Relaxed surfaces of MnPtO3 (R-3)

Miller indices refer to the conventional cell with roughly a = 5.3 Å, c = 14.2 Å. A slab's termination, or an adsorbate's site, needn't be the most stable one. Unless it was free, the lattice is the bulk crystal's, which may come from another functional.

A (0001) slab (8 Mn, 24 O and 8 Pt atoms), relaxed in r2SCAN+U:
40
Lattice="5.2966 0 0 -2.6483 4.587 0 0 0 32.2346" pbc="T T F"
Mn 0 3.058 7.689
O 3.652 0.142 7.909
O 0.945 1.353 7.909
O 3.347 3.092 7.909
Pt 2.648 1.529 8.959
Pt 0 0 9.058
O 1.768 0.11 10.11
O 4.317 1.476 10.11
O 1.86 3.001 10.11
Mn 0 3.058 10.998
Mn 2.648 1.529 11.819
O 0.757 1.618 12.658
O -1.626 3.122 12.658
O 0.868 4.434 12.658
Pt 0 0 13.662
Pt 0 3.058 13.865
O -0.74 1.44 14.872
O 1.771 3.226 14.872
O -1.031 4.508 14.872
Mn 2.648 1.529 15.658
Mn 0 0 16.577
O 3.388 0.089 17.363
O 1.031 1.608 17.363
O 3.525 2.89 17.363
Pt 0 3.058 18.369
Pt 2.648 1.529 18.573
O -0.868 1.682 19.576
O 1.626 2.994 19.576
O -0.757 4.498 19.576
Mn 0 0 20.415
Mn 0 3.058 21.237
O 3.627 0.053 22.125
O 0.88 1.419 22.125
O 3.437 3.115 22.125
Pt 2.648 1.529 23.177
Pt 0 0 23.276
O 1.703 0.176 24.326
O 4.292 1.387 24.326
O 1.95 3.024 24.326
Mn 0 3.058 24.546
